Relaxed structures from a DFT study of F on C's site at the C core of the basal 90° Shockley partial in SiC (P63mc)

They can include metastable forms and reference structures, such as a clean host or a free molecule. Learned potentials proposed many of the starting structures, and made any amorphous part.

The defect in the dipole's cell (C447FSi448, net moment 1 μB), relaxed in r2SCAN:
896
Lattice="19.5527 -20.1928 -1.5565 17.7566 20.1928 1.5522 0 0 12.3107" pbc="T T T"
Si 8.883 -2.573 -0.056
C 17.578 -17.964 -0.013
Si 19.37 -17.342 -0.008
C 19.455 -15.449 -0.01
Si 15.939 -14.792 -0.01
Si 21.244 -14.825 -0.011
C 15.969 -12.902 -0.011
C 21.284 -12.923 -0.013
Si 14.205 -12.27 -0.011
Si 19.512 -12.287 -0.012
Si 24.855 -12.317 -0.021
C 14.203 -10.396 -0.013
C 19.52 -10.395 -0.013
C 24.867 -10.404 -0.016
Si 12.428 -9.782 -0.013
Si 17.742 -9.763 -0.012
Si 23.085 -9.759 -0.014
Si 28.433 -9.766 -0.018
C 12.408 -7.905 -0.018
C 17.72 -7.87 -0.013
C 23.076 -7.848 -0.012
C 28.441 -7.836 -0.011
Si 8.882 -7.344 -0.027
Si 14.168 -7.271 -0.014
Si 19.489 -7.24 -0.013
Si 24.858 -7.201 -0.011
Si 30.233 -7.209 -0.018
C 8.883 -5.482 -0.043
C 14.122 -5.393 -0.015
C 19.436 -5.35 -0.013
C 24.829 -5.289 -0.006
C 30.259 -5.291 -0.022
Si 10.643 -4.851 -0.026
Si 5.403 -4.816 -0.008
Si 15.869 -4.74 -0.014
Si 21.201 -4.707 -0.013
Si 32.079 -4.691 -0.011
Si 26.618 -4.621 0.029
C 10.619 -2.976 -0.024
C 5.491 -2.926 0.001
C 15.763 -2.85 -0.011
C 21.087 -2.812 -0.017
C 32.161 -2.784 -0.016
Si 3.787 -2.241 0.02
Si 13.972 -2.237 -0.019
Si 19.267 -2.197 -0.013
Si 24.643 -2.117 0.008
Si 30.373 -2.108 -0.029
C 13.764 -0.355 0.009
C 19.061 -0.312 -0.011
C 36.01 -0.304 -0.004
C 26.564 -2.686 0.089
C 4.073 -0.352 0.071
Si 5.964 0.229 0.107
F 8.874 -0.783 0.157
Si 27.172 0.537 0.368
Si 25.082 0.534 1.399
C 8.968 2.058 1.439
C 20.231 -17.981 1.533
C 22.12 -15.469 1.529
C 16.806 -15.431 1.528
Si 23.921 -14.856 1.522
Si 18.585 -14.808 1.528
C 13.326 -12.878 1.528
C 18.623 -12.911 1.527
C 23.955 -12.944 1.52
Si 16.856 -12.278 1.526
Si 22.179 -12.298 1.525
C 11.548 -10.405 1.527
C 16.859 -10.395 1.526
C 22.191 -10.397 1.525
C 27.54 -10.415 1.52
Si 9.772 -9.803 1.527
Si 15.083 -9.77 1.526
Si 20.408 -9.762 1.526
Si 25.761 -9.759 1.523
C 9.762 -7.936 1.519
C 15.06 -7.887 1.523
C 20.391 -7.862 1.526
C 25.762 -7.836 1.527
Si 11.525 -7.311 1.524
Si 16.822 -7.252 1.525
Si 22.167 -7.227 1.526
Si 27.548 -7.191 1.532
C 6.238 -5.473 1.533
C 11.498 -5.441 1.523
C 16.769 -5.367 1.525
C 22.119 -5.332 1.527
C 27.556 -5.271 1.545
Si 8.007 -4.922 1.506
Si 13.237 -4.773 1.524
Si 18.525 -4.724 1.525
Si 23.892 -4.678 1.53
Si 29.383 -4.658 1.531
C 8.029 -3.084 1.461
C 13.149 -2.882 1.528
C 18.41 -2.831 1.525
C 23.777 -2.783 1.532
C 29.454 -2.76 1.532
Si 11.379 -2.293 1.529
Si 16.605 -2.212 1.527
Si 21.94 -2.176 1.527
Si 33.114 -2.174 1.528
C 11.117 -0.404 1.55
C 16.392 -0.327 1.542
C 21.697 -0.293 1.524
C 33.358 -0.28 1.501
Si 9.375 0.224 1.532
Si 19.899 0.328 1.53
Si 35.159 0.337 1.525
Si 29.926 0.395 1.524
C 14.388 2.181 1.536
C 19.73 2.221 1.533
C 24.914 2.386 1.548
Si 5.184 2.786 1.546
Si 10.774 2.755 1.5
Si 16.159 2.822 1.534
Si 21.473 2.865 1.534
Si 31.858 2.896 1.544
C 5.252 4.687 1.535
C 10.687 4.651 1.524
C 16.072 4.713 1.535
C 21.4 4.749 1.542
C 31.921 4.782 1.544
Si 7.061 5.292 1.505
Si 12.474 5.312 1.529
Si 17.842 5.355 1.537
Si 23.15 5.404 1.549
Si 28.428 5.461 1.548
C 7.08 7.217 1.523
C 12.444 7.222 1.535
C 17.8 7.25 1.541
C 23.12 7.283 1.548
C 28.427 7.326 1.544
Si 10.655 7.848 1.532
Si 16.015 7.869 1.539
Si 21.343 7.886 1.544
Si 26.652 7.918 1.55
C 10.658 9.767 1.539
C 16.007 9.764 1.542
C 21.328 9.764 1.543
C 26.644 9.781 1.542
Si 14.229 10.4 1.542
Si 19.557 10.395 1.544
Si 24.868 10.385 1.544
C 14.25 12.307 1.546
C 19.569 12.286 1.547
C 24.865 12.256 1.542
Si 16.038 12.928 1.547
Si 21.344 12.896 1.547
C 2.884 -2.874 1.55
Si 6.345 -2.368 1.567
Si 27.661 -2.094 1.606
C 1.347 -0.319 1.551
Si 3.158 0.298 1.567
Si 14.565 0.288 1.551
C 3.356 2.189 1.552
C 30.084 2.29 1.558
Si 26.665 2.992 1.6
C 26.667 4.848 1.573
C 16.093 14.823 1.551
C 21.386 14.779 1.551
Si 17.888 15.448 1.553
C 18.002 17.344 1.56
Si 16.253 17.994 1.555
C 28.156 -0.24 1.736
C 6.738 -0.535 1.807
C 8.235 -0.567 2.639
Si 8.791 -2.387 2.983
Si 24.685 -2.121 3.04
C 24.415 -0.238 2.996
C 30.819 -0.249 3.014
Si 22.56 0.359 3.042
Si 7.924 2.718 2.998
C 7.955 4.633 3.028
C 17.574 -17.964 3.067
Si 19.366 -17.342 3.071
C 19.453 -15.449 3.068
Si 15.95 -14.78 3.067
Si 21.242 -14.824 3.067
C 15.977 -12.894 3.067
C 21.283 -12.922 3.064
Si 14.208 -12.273 3.068
Si 19.511 -12.288 3.066
Si 24.855 -12.316 3.057
C 14.205 -10.399 3.066
C 19.519 -10.396 3.065
C 24.867 -10.403 3.062
Si 12.43 -9.788 3.064
Si 17.741 -9.764 3.065
Si 23.084 -9.759 3.064
Si 28.432 -9.765 3.063
C 12.413 -7.916 3.058
C 17.718 -7.872 3.064
C 23.076 -7.848 3.065
C 28.441 -7.835 3.072
Si 8.881 -7.351 3.062
Si 14.171 -7.277 3.06
Si 19.488 -7.241 3.065
Si 24.858 -7.203 3.066
Si 30.233 -7.209 3.074
C 8.876 -5.495 3.05
C 14.128 -5.399 3.058
C 19.434 -5.352 3.065
C 24.832 -5.292 3.066
C 30.261 -5.291 3.083
Si 5.395 -4.828 3.084
Si 10.613 -4.832 3.057
Si 15.871 -4.742 3.063
Si 21.199 -4.709 3.065
Si 32.086 -4.698 3.074
Si 26.622 -4.623 3.073
C 5.476 -2.95 3.102
C 10.563 -2.937 3.061
C 15.765 -2.849 3.065
C 21.081 -2.816 3.064
C 32.181 -2.803 3.079
C 26.573 -2.69 3.076
Si 3.768 -2.252 3.096
Si 13.974 -2.244 3.071
Si 19.264 -2.198 3.064
Si 30.411 -2.112 3.07
C 3.959 -0.354 3.119
C 13.697 -0.363 3.113
C 19.051 -0.314 3.061
C 35.997 -0.302 3.074
Si 0.5 0.32 3.092
Si 17.251 0.312 3.068
Si 32.562 0.361 3.052
C 6.061 2.125 3.078
C 11.668 2.122 3.075
C 17.077 2.206 3.069
C 22.359 2.246 3.075
C 32.71 2.256 3.077
C 27.529 2.378 3.147
Si 2.486 2.828 3.094
Si 13.463 2.785 3.075
Si 18.831 2.843 3.07
Si 24.074 2.929 3.098
Si 34.485 2.872 3.077
Si 29.278 3.001 3.093
C 13.38 4.681 3.072
C 18.745 4.731 3.075
C 24.034 4.801 3.099
C 29.301 4.853 3.083
Si 9.761 5.273 3.06
Si 15.162 5.335 3.075
Si 20.504 5.373 3.079
Si 25.785 5.446 3.107
Si 31.071 5.439 3.082
C 9.759 7.202 3.071
C 15.124 7.238 3.078
C 20.465 7.262 3.082
C 25.771 7.313 3.092
Si 7.979 7.856 3.067
Si 13.334 7.858 3.077
Si 18.685 7.877 3.08
Si 23.995 7.903 3.086
Si 29.311 7.923 3.083
C 13.332 9.765 3.08
C 18.672 9.764 3.082
C 23.983 9.77 3.082
Si 11.553 10.416 3.078
Si 16.898 10.398 3.081
Si 22.208 10.386 3.084
C 11.567 12.34 3.083
C 16.916 12.296 3.085
C 22.21 12.264 3.086
Si 13.364 12.949 3.083
Si 18.696 12.916 3.087
Si 23.98 12.856 3.083
C 13.409 14.85 3.085
C 18.749 14.806 3.091
Si 20.533 15.425 3.093
Si 15.218 15.466 3.089
C 15.325 17.365 3.09
Si 18.907 17.978 3.099
Si 5.748 0.236 3.173
Si 11.835 0.225 3.16
Si 27.877 0.565 3.441
Si 8.291 0.207 4.385
C 8.038 -3.023 4.547
Si 29.97 0.541 4.472
C 8.784 2.074 4.518
C 20.228 -17.979 4.61
Si 22.035 -17.361 4.616
C 22.119 -15.466 4.606
C 16.805 -15.433 4.607
Si 23.92 -14.852 4.6
Si 18.584 -14.809 4.608
C 13.324 -12.886 4.607
C 18.623 -12.912 4.606
C 23.954 -12.941 4.598
Si 16.857 -12.279 4.607
Si 22.179 -12.297 4.603
C 11.551 -10.407 4.605
C 16.859 -10.395 4.605
C 22.191 -10.396 4.603
C 27.538 -10.415 4.598
Si 9.774 -9.81 4.605
Si 15.083 -9.77 4.604
Si 20.409 -9.761 4.604
Si 25.76 -9.758 4.602
C 9.765 -7.948 4.597
C 15.059 -7.886 4.602
C 20.392 -7.86 4.604
C 25.76 -7.834 4.606
Si 11.527 -7.32 4.594
Si 16.822 -7.253 4.603
Si 22.17 -7.224 4.604
Si 27.543 -7.182 4.611
C 6.248 -5.471 4.612
C 11.504 -5.456 4.585
C 16.769 -5.368 4.602
C 22.126 -5.327 4.604
C 27.534 -5.247 4.623
Si 8.011 -4.881 4.586
Si 13.246 -4.793 4.601
Si 18.525 -4.725 4.603
Si 23.904 -4.671 4.603
Si 29.338 -4.607 4.608
C 2.876 -2.87 4.632
C 13.179 -2.913 4.602
C 18.412 -2.833 4.603
C 23.811 -2.768 4.594
C 29.337 -2.632 4.605
Si 11.413 -2.363 4.625
Si 6.356 -2.307 4.64
Si 16.612 -2.215 4.604
Si 21.952 -2.174 4.596
Si 33.125 -2.175 4.61
C 1.345 -0.319 4.642
C 16.412 -0.329 4.604
C 21.701 -0.294 4.571
C 33.359 -0.282 4.607
Si 14.603 0.29 4.615
Si 19.902 0.328 4.588
Si 35.157 0.337 4.618
Si 25.122 0.386 4.596
C 3.361 2.187 4.638
C 14.407 2.182 4.605
C 19.727 2.22 4.606
C 24.961 2.285 4.629
C 30.142 2.392 4.621
Si 10.688 2.683 4.594
Si 5.194 2.783 4.637
Si 16.17 2.826 4.607
Si 21.468 2.865 4.611
Si 31.892 2.938 4.618
C 10.656 4.616 4.604
C 5.254 4.686 4.617
C 16.077 4.715 4.611
C 21.398 4.751 4.617
C 26.665 4.835 4.649
C 31.941 4.811 4.619
Si 7.062 5.292 4.592
Si 12.456 5.294 4.609
Si 17.845 5.357 4.614
Si 23.144 5.416 4.625
Si 28.428 5.449 4.631
C 7.081 7.217 4.603
C 12.437 7.214 4.613
C 17.802 7.252 4.618
C 23.117 7.291 4.625
C 28.428 7.319 4.624
Si 10.653 7.851 4.61
Si 16.016 7.87 4.616
Si 21.341 7.888 4.622
Si 26.653 7.915 4.628
C 10.657 9.77 4.616
C 16.007 9.765 4.619
C 21.326 9.764 4.622
C 26.644 9.777 4.62
Si 14.229 10.403 4.618
Si 19.555 10.394 4.622
Si 24.867 10.381 4.622
C 24.864 12.25 4.621
C 14.249 12.31 4.622
C 19.566 12.284 4.625
Si 16.038 12.929 4.624
Si 21.34 12.892 4.626
C 16.091 14.824 4.627
C 21.378 14.773 4.631
Si 17.886 15.449 4.63
C 17.998 17.348 4.636
Si 16.248 17.994 4.631
Si 27.381 -2.066 4.672
C 6.548 -0.408 4.729
Si 3.158 0.297 4.672
Si 26.671 2.974 4.674
C 11.025 -0.532 4.804
C 26.896 -0.233 4.797
C 9.492 -0.559 5.52
Si 8.97 -2.389 6.007
C 17.578 -17.965 6.144
Si 19.369 -17.342 6.149
C 19.455 -15.449 6.147
Si 15.94 -14.793 6.145
Si 21.244 -14.825 6.146
C 15.97 -12.902 6.144
C 21.284 -12.922 6.143
Si 14.206 -12.271 6.144
Si 19.512 -12.288 6.144
Si 24.855 -12.315 6.137
C 14.204 -10.397 6.143
C 19.52 -10.395 6.143
C 24.866 -10.403 6.14
Si 12.429 -9.786 6.144
Si 17.742 -9.763 6.143
Si 23.084 -9.758 6.142
Si 28.433 -9.765 6.138
C 12.41 -7.912 6.14
C 17.719 -7.871 6.142
C 23.076 -7.847 6.143
C 28.441 -7.835 6.145
Si 8.881 -7.354 6.133
Si 14.17 -7.277 6.143
Si 19.489 -7.24 6.142
Si 24.858 -7.201 6.145
Si 30.233 -7.208 6.137
C 8.887 -5.506 6.113
C 14.128 -5.401 6.143
C 19.436 -5.351 6.142
C 24.829 -5.289 6.149
C 30.259 -5.291 6.134
Si 10.642 -4.884 6.142
Si 5.396 -4.82 6.147
Si 15.874 -4.745 6.143
Si 21.202 -4.707 6.141
Si 32.079 -4.691 6.144
C 10.652 -3.055 6.144
C 15.776 -2.855 6.144
C 21.089 -2.812 6.137
C 32.162 -2.784 6.14
Si 13.992 -2.249 6.147
Si 19.27 -2.198 6.139
Si 30.374 -2.108 6.126
C 19.071 -0.312 6.136
C 24.237 -0.262 6.099
C 30.642 -0.216 6.079
Si 17.262 0.313 6.143
Si 22.493 0.349 6.123
Si 32.496 0.372 6.125
C 11.7 2.123 6.122
C 17.08 2.206 6.146
C 22.35 2.245 6.146
Si 7.95 2.725 6.104
Si 13.478 2.796 6.137
Si 18.833 2.842 6.148
C 7.958 4.644 6.128
C 13.388 4.69 6.145
Si 9.762 5.282 6.141
Si 15.166 5.34 6.149
C 9.76 7.208 6.147
Si 7.979 7.857 6.146
Si 26.618 -4.621 6.184
C 5.468 -2.939 6.153
C 26.565 -2.686 6.244
Si 3.772 -2.241 6.176
Si 24.643 -2.117 6.163
C 13.8 -0.362 6.154
C 4.016 -0.348 6.229
C 36.006 -0.304 6.152
Si 12.005 0.229 6.193
Si 0.493 0.322 6.172
C 6.089 2.141 6.19
C 32.699 2.257 6.156
C 27.517 2.355 6.226
Si 24.069 2.934 6.151
Si 29.27 2.948 6.175
Si 34.481 2.868 6.159
C 18.747 4.73 6.153
C 24.031 4.803 6.157
C 29.295 4.822 6.169
Si 20.505 5.372 6.157
Si 25.785 5.443 6.181
Si 31.065 5.428 6.16
C 15.127 7.241 6.154
C 20.466 7.261 6.16
C 25.771 7.311 6.169
Si 13.336 7.859 6.151
Si 18.685 7.877 6.158
Si 23.995 7.902 6.165
Si 29.312 7.923 6.161
C 13.334 9.764 6.155
C 18.672 9.764 6.16
C 23.983 9.768 6.162
Si 11.555 10.412 6.156
Si 16.897 10.398 6.159
Si 22.209 10.386 6.162
C 11.573 12.33 6.161
C 16.915 12.297 6.163
C 22.212 12.265 6.163
Si 13.367 12.947 6.163
Si 18.695 12.916 6.165
Si 23.986 12.858 6.162
C 13.415 14.846 6.168
C 18.746 14.806 6.169
Si 20.529 15.426 6.172
Si 15.221 15.465 6.168
C 15.332 17.363 6.172
Si 18.901 17.979 6.181
Si 5.873 0.244 6.292
Si 27.172 0.537 6.524
Si 9.435 0.213 7.322
Si 8.023 -4.868 7.63
C 8.063 -3.023 7.553
Si 25.081 0.534 7.555
C 8.989 2.101 7.563
C 20.231 -17.981 7.692
C 22.12 -15.468 7.688
C 16.806 -15.431 7.683
Si 23.922 -14.856 7.681
Si 18.584 -14.807 7.684
C 13.326 -12.879 7.684
C 18.623 -12.911 7.682
C 23.955 -12.944 7.678
Si 16.856 -12.279 7.682
Si 22.179 -12.298 7.681
C 11.549 -10.405 7.685
C 16.859 -10.395 7.681
C 22.191 -10.397 7.681
C 27.54 -10.415 7.677
Si 9.773 -9.804 7.685
Si 15.084 -9.771 7.682
Si 20.408 -9.762 7.682
Si 25.761 -9.759 7.679
C 9.763 -7.939 7.678
C 15.061 -7.888 7.681
C 20.391 -7.862 7.682
C 25.762 -7.836 7.683
Si 11.528 -7.317 7.686
Si 16.823 -7.253 7.681
Si 22.167 -7.227 7.682
Si 27.548 -7.191 7.688
C 6.251 -5.458 7.682
C 11.506 -5.457 7.689
C 16.772 -5.369 7.681
C 22.119 -5.332 7.682
C 27.556 -5.271 7.7
Si 13.24 -4.778 7.682
Si 18.527 -4.725 7.681
Si 23.892 -4.678 7.685
Si 29.383 -4.658 7.687
C 2.88 -2.874 7.709
C 13.169 -2.89 7.685
C 18.418 -2.833 7.68
C 23.777 -2.783 7.687
C 29.454 -2.76 7.688
Si 6.358 -2.362 7.684
Si 11.4 -2.299 7.674
Si 16.618 -2.214 7.684
Si 21.94 -2.176 7.682
Si 33.114 -2.174 7.684
C 11.182 -0.413 7.711
C 1.335 -0.318 7.714
C 16.428 -0.328 7.683
C 21.698 -0.294 7.679
C 33.358 -0.281 7.657
Si 3.14 0.3 7.734
Si 14.621 0.29 7.697
Si 19.899 0.327 7.685
Si 35.159 0.337 7.682
Si 29.926 0.395 7.679
C 3.351 2.192 7.712
C 14.403 2.184 7.68
C 19.73 2.22 7.688
C 30.084 2.289 7.713
C 24.914 2.386 7.704
Si 5.181 2.794 7.708
Si 10.774 2.764 7.658
Si 16.167 2.826 7.685
Si 21.473 2.864 7.69
Si 31.858 2.895 7.7
C 5.25 4.694 7.695
C 10.697 4.665 7.675
C 16.077 4.717 7.689
C 21.4 4.749 7.697
C 26.667 4.848 7.729
C 31.922 4.782 7.699
Si 7.06 5.297 7.671
Si 12.477 5.319 7.686
Si 17.845 5.357 7.692
Si 23.15 5.403 7.705
Si 28.428 5.46 7.704
C 7.08 7.221 7.684
C 12.447 7.228 7.69
C 17.802 7.252 7.696
C 23.12 7.282 7.704
C 28.428 7.325 7.699
Si 10.657 7.851 7.689
Si 16.016 7.871 7.694
Si 21.343 7.886 7.7
Si 26.652 7.916 7.706
C 10.658 9.769 7.695
C 16.007 9.765 7.697
C 21.328 9.764 7.7
C 26.644 9.777 7.699
Si 14.229 10.401 7.697
Si 19.556 10.394 7.7
Si 24.867 10.381 7.7
C 24.864 12.249 7.699
C 14.249 12.308 7.701
C 19.568 12.284 7.703
Si 16.037 12.928 7.703
Si 21.342 12.894 7.703
C 16.091 14.823 7.707
C 21.38 14.775 7.707
Si 17.886 15.448 7.71
C 17.998 17.345 7.717
Si 16.251 17.994 7.711
Si 27.661 -2.094 7.761
Si 26.665 2.992 7.756
C 6.692 -0.519 7.865
C 28.156 -0.24 7.891
C 8.204 -0.503 8.485
Si 8.813 -2.286 9.088
Si 7.959 2.683 9.137
C 17.574 -17.964 9.223
Si 19.366 -17.341 9.227
C 19.452 -15.448 9.224
Si 15.95 -14.779 9.223
Si 21.241 -14.824 9.223
C 15.976 -12.894 9.223
C 21.282 -12.922 9.22
Si 14.208 -12.272 9.224
Si 19.511 -12.287 9.222
Si 24.858 -12.32 9.214
C 14.205 -10.398 9.223
C 19.52 -10.396 9.221
C 24.868 -10.406 9.218
Si 12.431 -9.787 9.223
Si 17.741 -9.764 9.221
Si 23.086 -9.76 9.22
Si 28.433 -9.765 9.218
C 12.415 -7.916 9.22
C 17.718 -7.872 9.221
C 23.077 -7.848 9.221
C 28.441 -7.835 9.228
Si 8.88 -7.333 9.21
Si 14.171 -7.274 9.219
Si 19.488 -7.241 9.221
Si 24.859 -7.203 9.221
Si 30.233 -7.209 9.23
C 8.873 -5.469 9.19
C 14.13 -5.398 9.217
C 19.434 -5.352 9.221
C 24.832 -5.292 9.222
C 30.261 -5.291 9.239
Si 5.403 -4.818 9.228
Si 10.611 -4.806 9.204
Si 15.874 -4.741 9.22
Si 21.199 -4.709 9.221
Si 32.085 -4.698 9.23
Si 26.621 -4.623 9.229
C 5.493 -2.942 9.24
C 10.562 -2.921 9.195
C 15.776 -2.851 9.221
C 21.082 -2.817 9.22
C 32.181 -2.803 9.235
C 26.572 -2.69 9.232
Si 3.781 -2.248 9.245
Si 13.988 -2.234 9.225
Si 19.265 -2.199 9.222
Si 24.684 -2.121 9.196
Si 30.411 -2.112 9.225
C 13.787 -0.352 9.223
C 19.054 -0.315 9.219
C 35.997 -0.302 9.234
C 24.414 -0.238 9.152
C 30.819 -0.249 9.17
Si 17.255 0.311 9.226
Si 22.557 0.359 9.199
Si 32.562 0.361 9.208
C 6.076 2.124 9.224
C 11.699 2.135 9.204
C 17.077 2.206 9.225
C 22.358 2.246 9.231
C 32.71 2.256 9.233
Si 13.473 2.792 9.222
Si 18.83 2.843 9.226
Si 34.485 2.872 9.233
Si 29.278 3.001 9.248
C 7.965 4.619 9.187
C 13.391 4.69 9.224
C 18.746 4.731 9.231
C 29.301 4.853 9.238
Si 9.767 5.27 9.214
Si 15.166 5.34 9.23
Si 20.504 5.373 9.235
Si 31.071 5.439 9.238
C 9.761 7.202 9.226
C 15.127 7.242 9.233
C 20.465 7.262 9.238
C 25.771 7.312 9.248
Si 7.981 7.855 9.225
Si 13.336 7.86 9.232
Si 18.685 7.878 9.236
Si 23.995 7.903 9.243
Si 29.311 7.923 9.239
C 13.333 9.766 9.236
C 18.672 9.765 9.238
C 23.983 9.77 9.239
Si 11.553 10.416 9.235
Si 16.898 10.398 9.237
Si 22.21 10.389 9.239
C 11.567 12.341 9.239
C 16.916 12.296 9.241
C 22.214 12.269 9.241
Si 13.364 12.949 9.239
Si 18.696 12.916 9.242
Si 23.987 12.867 9.236
C 13.409 14.85 9.241
C 18.748 14.806 9.247
Si 20.532 15.425 9.248
Si 15.218 15.466 9.245
C 15.325 17.365 9.248
C 3.976 -0.352 9.272
Si 5.783 0.234 9.304
Si 11.938 0.233 9.269
Si 0.5 0.32 9.255
C 27.528 2.378 9.302
Si 2.487 2.828 9.253
Si 24.074 2.929 9.253
C 24.033 4.801 9.255
Si 25.785 5.446 9.263
Si 18.904 17.978 9.258
Si 27.876 0.565 9.597
Si 8.46 0.133 10.262
Si 29.97 0.541 10.628
C 9.763 -7.934 10.748
Si 11.525 -7.305 10.749
C 11.499 -5.435 10.74
Si 8.013 -4.864 10.72
C 8.056 -2.975 10.694
Si 11.386 -2.254 10.731
C 21.698 -0.294 10.729
Si 19.897 0.327 10.749
C 8.837 2.02 10.67
Si 10.711 2.662 10.729
Si 7.072 5.274 10.744
C 20.231 -17.979 10.764
C 22.12 -15.467 10.76
C 16.804 -15.433 10.762
Si 23.922 -14.856 10.752
Si 18.583 -14.808 10.763
C 13.323 -12.885 10.763
C 18.622 -12.912 10.761
C 23.954 -12.945 10.752
Si 16.856 -12.278 10.762
Si 22.179 -12.298 10.757
C 11.549 -10.404 10.761
C 16.858 -10.394 10.761
C 22.191 -10.397 10.759
C 27.54 -10.417 10.753
Si 9.773 -9.801 10.758
Si 15.083 -9.768 10.76
Si 20.409 -9.761 10.759
Si 25.761 -9.759 10.757
C 15.06 -7.884 10.759
C 20.393 -7.861 10.759
C 25.761 -7.835 10.761
Si 16.823 -7.252 10.759
Si 22.17 -7.225 10.76
Si 27.544 -7.182 10.766
C 6.253 -5.457 10.763
C 16.77 -5.368 10.76
C 22.126 -5.327 10.76
C 27.534 -5.247 10.779
Si 13.241 -4.771 10.751
Si 18.525 -4.724 10.76
Si 23.904 -4.671 10.759
Si 29.338 -4.607 10.763
C 2.889 -2.868 10.786
C 13.158 -2.898 10.752
C 18.412 -2.833 10.761
C 23.811 -2.768 10.75
C 29.336 -2.632 10.76
Si 6.364 -2.288 10.773
Si 16.611 -2.213 10.762
Si 21.951 -2.174 10.753
Si 33.125 -2.175 10.766
Si 27.38 -2.066 10.827
C 6.658 -0.411 10.823
C 11.193 -0.447 10.768
C 1.361 -0.319 10.801
C 16.414 -0.328 10.768
C 33.359 -0.282 10.764
Si 3.185 0.294 10.825
Si 14.599 0.287 10.77
Si 35.157 0.338 10.775
Si 25.121 0.386 10.752
C 3.371 2.184 10.794
C 14.405 2.183 10.762
C 19.725 2.22 10.764
C 24.961 2.285 10.785
C 30.142 2.392 10.777
Si 5.209 2.771 10.783
Si 16.167 2.824 10.764
Si 21.466 2.864 10.767
Si 31.892 2.939 10.773
Si 26.671 2.974 10.83
C 10.665 4.609 10.752
C 5.261 4.677 10.774
C 16.078 4.715 10.767
C 21.397 4.751 10.773
C 26.665 4.835 10.804
C 31.941 4.811 10.775
Si 12.46 5.292 10.761
Si 17.845 5.356 10.77
Si 23.143 5.416 10.781
Si 28.428 5.45 10.787
C 7.084 7.208 10.76
C 12.439 7.213 10.767
C 17.802 7.252 10.774
C 23.116 7.291 10.781
C 28.427 7.319 10.78
Si 10.655 7.848 10.765
Si 16.017 7.871 10.772
Si 21.341 7.89 10.777
Si 26.652 7.917 10.784
C 10.658 9.768 10.772
C 16.008 9.766 10.775
C 21.327 9.767 10.778
C 26.644 9.778 10.776
Si 14.23 10.403 10.774
Si 19.556 10.395 10.777
Si 24.868 10.386 10.777
C 14.249 12.31 10.778
C 19.569 12.285 10.78
C 24.865 12.257 10.775
Si 16.038 12.929 10.78
Si 21.343 12.896 10.78
C 16.092 14.824 10.783
C 21.384 14.777 10.785
Si 17.887 15.45 10.787
C 17.999 17.348 10.795
Si 16.249 17.994 10.789
C 26.896 -0.233 10.952
C 30.641 -0.216 12.234
Si 7.963 2.676 12.236
C 24.237 -0.262 12.255
Si 11.932 0.24 12.268
Si 0.499 0.322 12.325
Si 17.246 0.312 12.308
Si 22.493 0.35 12.279
Si 32.495 0.372 12.28
C 6.109 2.123 12.342
C 11.697 2.135 12.283
C 17.074 2.205 12.307
C 22.35 2.245 12.302
C 32.698 2.258 12.311
Si 2.486 2.831 12.324
Si 13.473 2.793 12.294
Si 18.83 2.84 12.306
Si 24.069 2.934 12.307
Si 29.27 2.949 12.331
Si 34.48 2.869 12.315
C 7.971 4.61 12.281
C 13.388 4.688 12.302
C 18.745 4.729 12.31
C 24.031 4.803 12.313
C 29.295 4.822 12.324
Si 9.767 5.268 12.287
Si 15.165 5.338 12.304
Si 20.504 5.372 12.313
Si 25.785 5.444 12.336
Si 31.064 5.428 12.316
C 9.761 7.2 12.302
C 15.126 7.24 12.309
C 20.465 7.261 12.315
C 25.771 7.312 12.324
Si 7.981 7.854 12.299
Si 13.336 7.856 12.306
Si 18.685 7.877 12.314
Si 23.995 7.904 12.32
Si 29.311 7.925 12.316
C 13.334 9.763 12.311
C 18.672 9.764 12.316
C 23.984 9.772 12.316
Si 11.555 10.41 12.311
Si 16.898 10.398 12.315
Si 22.211 10.389 12.317
C 11.573 12.329 12.317
C 16.917 12.297 12.318
C 22.216 12.27 12.318
Si 13.367 12.946 12.319
Si 18.697 12.917 12.319
Si 23.989 12.867 12.315
C 13.415 14.846 12.323
C 18.75 14.808 12.324
Si 20.535 15.428 12.326
Si 15.221 15.465 12.324
C 15.331 17.363 12.328
Si 18.911 17.979 12.336
C 27.517 2.355 12.381
